Relaxed structures from a DFT study of B at the coincidence interface of Ir(111) with Ti(0001)

They can include metastable forms and reference structures, such as a clean host or a free molecule. Learned potentials proposed many of the starting structures, and made any amorphous part.

A slab (BIr96Ti52, net moment 15.2 μB), relaxed in r2SCAN with the first 29 atoms held:
149
Lattice="10.8748 0 0 -5.4374 9.4178 0 0 0 33.02" pbc="T T F"
Ti -0.003 6.283 13.247
Ti 9.043 0.296 13.292
Ti 1.164 1.442 13.292
Ti 4.13 2.063 13.284
Ti 7.022 2.554 13.284
Ti -1.007 3.311 13.296
Ti 2.098 4.223 13.311
Ti 5.151 4.813 13.284
Ti -2.836 5.494 13.311
Ti 3.072 6.899 13.296
Ti 6.096 7.692 13.292
Ti -2.074 8.638 13.296
Ti 0.731 9.131 13.311
Ir 4.12 0.722 15.404
Ir 6.867 0.849 15.409
Ir 2.732 3.05 15.409
Ir 5.435 3.143 15.382
Ir 0.083 3.153 15.443
Ir 8.189 3.216 15.404
Ir -1.328 5.503 15.405
Ir 1.335 5.525 15.405
Ir 3.995 5.492 15.404
Ir 6.705 5.531 15.409
Ir -2.756 7.773 15.443
Ir -0.016 7.82 15.405
Ir 2.665 7.922 15.443
Ir 1.378 0.697 15.53
Ir 9.582 0.853 15.53
Ir 5.344 7.88 15.53
Ti 0.801 2.967 6.34
Ti -1.569 4.857 6.3
Ti 2.037 5.725 6.332
Ti 0.005 0.018 6.51
Ti 5.769 1.317 6.509
Ti 8.747 1.996 6.487
Ti 3.829 3.511 6.503
Ti 6.583 4.303 6.532
Ti -3.354 7.277 6.476
Ti 2.525 8.679 6.485
Ti 2.934 0.75 6.591
Ti 4.716 6.622 6.561
Ti -0.306 7.581 6.619
B 0.312 4.908 7.284
Ti 7.114 2.639 8.622
Ti -0.868 3.365 8.576
Ti 2.031 4.049 8.599
Ti -2.953 5.637 8.629
Ti -2.053 8.469 8.649
Ti 9.2 0.386 8.706
Ti 1.176 1.286 8.652
Ti 4.239 1.962 8.74
Ti 4.933 4.878 8.676
Ti 2.896 7.035 8.659
Ti 5.957 7.809 8.713
Ti 0.847 9.176 8.654
Ti -0.013 6.289 8.92
Ti 2.845 0.742 11.021
Ti 5.847 1.418 11.05
Ti 8.787 2.118 11.021
Ti 0.818 3.002 10.985
Ti 3.743 3.685 11.044
Ti 6.713 4.325 11.023
Ti -1.308 4.963 10.988
Ti 1.784 5.8 10.999
Ti 4.654 6.582 11.029
Ti -3.236 7.198 11.01
Ti -0.479 8.071 11.019
Ti 2.409 8.634 11.019
Ti 0.005 0.017 11.078
Ir 5.451 0.018 17.704
Ir 8.162 0.048 17.727
Ir 1.389 2.331 17.727
Ir 4.093 2.348 17.708
Ir -1.35 2.399 17.729
Ir 6.795 2.38 17.708
Ir 0.018 4.713 17.701
Ir 2.72 4.693 17.704
Ir 5.417 4.704 17.708
Ir 8.134 4.72 17.703
Ir -1.373 7.051 17.701
Ir 1.348 7.086 17.701
Ir 4.036 7.059 17.729
Ir 6.754 7.054 17.727
Ir -2.692 9.392 17.729
Ir -0.002 0.004 17.76
Ir 0.003 1.578 19.936
Ir 2.73 1.56 19.926
Ir 5.445 1.572 19.921
Ir 8.161 1.592 19.927
Ir -1.359 3.944 19.923
Ir 1.359 3.922 19.924
Ir 4.071 3.922 19.921
Ir 6.792 3.937 19.921
Ir -2.726 6.287 19.924
Ir -0.001 6.283 19.92
Ir 2.703 6.277 19.923
Ir 5.418 6.28 19.927
Ir -4.077 8.632 19.936
Ir -1.348 8.629 19.923
Ir 1.364 8.641 19.924
Ir 4.071 8.64 19.936
Ir 4.079 0.789 22.147
Ir 6.796 0.789 22.147
Ir 2.717 3.143 22.148
Ir 5.436 3.143 22.141
Ir 8.153 3.146 22.147
Ir 4.075 5.496 22.147
Ir 6.795 5.498 22.148
Ir 1.361 0.789 22.152
Ir 9.513 0.791 22.152
Ir -0.001 3.147 22.151
Ir -1.36 5.498 22.151
Ir 1.357 5.498 22.151
Ir 5.435 7.85 22.152
Ir -2.717 7.85 22.152
Ir -0.001 7.852 22.151
Ir 2.714 7.85 22.151
Ir -0.001 0.005 24.358
Ir 2.719 0.003 24.358
Ir 5.438 0.004 24.359
Ir 8.154 0.005 24.359
Ir -1.361 2.361 24.358
Ir 1.359 2.359 24.359
Ir 4.078 2.358 24.357
Ir 6.795 2.361 24.357
Ir -2.721 4.715 24.359
Ir -0.002 4.714 24.361
Ir 2.716 4.712 24.359
Ir 5.434 4.712 24.357
Ir -4.08 7.067 24.359
Ir -1.359 7.067 24.361
Ir 1.357 7.067 24.361
Ir 4.075 7.067 24.358
Ir -0.001 1.574 26.53
Ir 2.718 1.573 26.529
Ir 5.439 1.574 26.529
Ir 8.157 1.574 26.529
Ir -1.362 3.929 26.531
Ir 1.357 3.927 26.531
Ir 4.077 3.926 26.529
Ir 6.795 3.93 26.529
Ir -2.72 6.286 26.532
Ir -0.001 6.283 26.532
Ir 2.719 6.281 26.531
Ir 5.436 6.283 26.529
Ir -4.079 8.637 26.529
Ir -1.359 8.639 26.531
Ir 1.361 8.636 26.532
Ir 4.077 8.637 26.53

A slab (BIr96Ti52, net moment 15.4 μB), relaxed in r2SCAN with the first 29 atoms held:
149
Lattice="10.8748 0 0 -5.4374 9.4178 0 0 0 33.02" pbc="T T F"
Ti -0.003 6.283 13.247
Ti 9.043 0.296 13.292
Ti 1.164 1.442 13.292
Ti 4.13 2.063 13.284
Ti 7.022 2.554 13.284
Ti -1.007 3.311 13.296
Ti 2.098 4.223 13.311
Ti 5.151 4.813 13.284
Ti -2.836 5.494 13.311
Ti 3.072 6.899 13.296
Ti 6.096 7.692 13.292
Ti -2.074 8.638 13.296
Ti 0.731 9.131 13.311
Ir 4.12 0.722 15.404
Ir 6.867 0.849 15.409
Ir 2.732 3.05 15.409
Ir 5.435 3.143 15.382
Ir 0.083 3.153 15.443
Ir 8.189 3.216 15.404
Ir -1.328 5.503 15.405
Ir 1.335 5.525 15.405
Ir 3.995 5.492 15.404
Ir 6.705 5.531 15.409
Ir -2.756 7.773 15.443
Ir -0.016 7.82 15.405
Ir 2.665 7.922 15.443
Ir 1.378 0.697 15.53
Ir 9.582 0.853 15.53
Ir 5.344 7.88 15.53
Ti 3.27 0.673 6.315
Ti 5.12 9.204 6.328
Ti -3.376 7.33 6.357
Ti 8.757 2.183 6.504
Ti 3.784 3.626 6.513
Ti 6.715 4.357 6.537
Ti -1.197 5.059 6.549
Ti 1.614 5.693 6.484
Ti 4.595 6.369 6.477
Ti -0.387 7.846 6.468
Ti 2.393 8.66 6.497
Ti 5.93 1.549 6.562
Ti 0.938 2.513 6.623
B -3.867 9.274 7.309
Ti 2.06 4.128 8.646
Ti -2.937 5.647 8.625
Ti 2.951 7.004 8.6
Ti 5.865 7.722 8.609
Ti -2.131 8.444 8.601
Ti 0.745 9.2 8.645
Ti 9.158 0.523 8.656
Ti 4.102 1.969 8.674
Ti 7.167 2.693 8.723
Ti -0.832 3.389 8.654
Ti 5.011 4.783 8.708
Ti 0.061 6.312 8.705
Ti 1.196 1.238 8.939
Ti 2.937 0.71 11.034
Ti 5.82 1.434 11.038
Ti 8.844 2.12 11.037
Ti 0.824 3.06 11.035
Ti 6.747 4.346 11.048
Ti -1.268 5.036 10.987
Ti 1.731 5.831 10.997
Ti 4.634 6.549 11.027
Ti -3.305 7.225 10.992
Ti -0.477 7.99 10.994
Ti 2.418 8.661 10.988
Ti 3.727 3.645 11.051
Ti 5.377 9.35 11.067
Ir 5.451 0.018 17.704
Ir 8.163 0.047 17.727
Ir 1.39 2.331 17.728
Ir 4.093 2.348 17.708
Ir -1.349 2.399 17.729
Ir 6.795 2.379 17.708
Ir 0.018 4.713 17.701
Ir 2.721 4.693 17.704
Ir 5.418 4.704 17.708
Ir 8.135 4.721 17.704
Ir -1.373 7.051 17.701
Ir 1.348 7.086 17.701
Ir 4.036 7.058 17.729
Ir 6.754 7.054 17.727
Ir -2.692 9.392 17.73
Ir -0.001 0.004 17.76
Ir 0.004 1.578 19.936
Ir 2.731 1.56 19.927
Ir 5.446 1.572 19.921
Ir 8.162 1.591 19.927
Ir -1.359 3.943 19.923
Ir 1.359 3.922 19.924
Ir 4.072 3.921 19.92
Ir 6.793 3.937 19.921
Ir -2.725 6.286 19.924
Ir -0.001 6.283 19.921
Ir 2.704 6.276 19.923
Ir 5.418 6.28 19.927
Ir -4.077 8.632 19.936
Ir -1.347 8.628 19.924
Ir 1.365 8.64 19.923
Ir 4.072 8.639 19.936
Ir 4.08 0.789 22.147
Ir 6.796 0.789 22.148
Ir 2.718 3.143 22.148
Ir 5.436 3.143 22.141
Ir 8.153 3.146 22.147
Ir 4.076 5.495 22.147
Ir 6.796 5.498 22.148
Ir 1.361 0.788 22.152
Ir 9.513 0.791 22.152
Ir -0.001 3.147 22.152
Ir -1.36 5.498 22.151
Ir 1.358 5.498 22.151
Ir -2.716 7.85 22.152
Ir 5.435 7.85 22.152
Ir -0.001 7.852 22.151
Ir 2.715 7.85 22.152
Ir -0.001 0.005 24.358
Ir 2.72 0.003 24.358
Ir 5.439 0.004 24.359
Ir 8.155 0.005 24.359
Ir -1.361 2.361 24.358
Ir 1.359 2.358 24.359
Ir 4.079 2.358 24.357
Ir 6.796 2.36 24.357
Ir -2.721 4.715 24.359
Ir -0.001 4.714 24.361
Ir 2.717 4.711 24.359
Ir 5.435 4.712 24.357
Ir -4.08 7.067 24.359
Ir -1.359 7.067 24.361
Ir 1.358 7.066 24.361
Ir 4.075 7.066 24.358
Ir 0 1.574 26.53
Ir 2.719 1.573 26.529
Ir 5.44 1.574 26.529
Ir 8.157 1.574 26.529
Ir -1.361 3.929 26.531
Ir 1.357 3.927 26.531
Ir 4.078 3.926 26.529
Ir 6.795 3.929 26.529
Ir -2.719 6.285 26.532
Ir 0 6.283 26.532
Ir 2.72 6.28 26.531
Ir 5.437 6.283 26.529
Ir -4.078 8.637 26.529
Ir -1.358 8.639 26.531
Ir 1.362 8.636 26.532
Ir 4.078 8.636 26.53
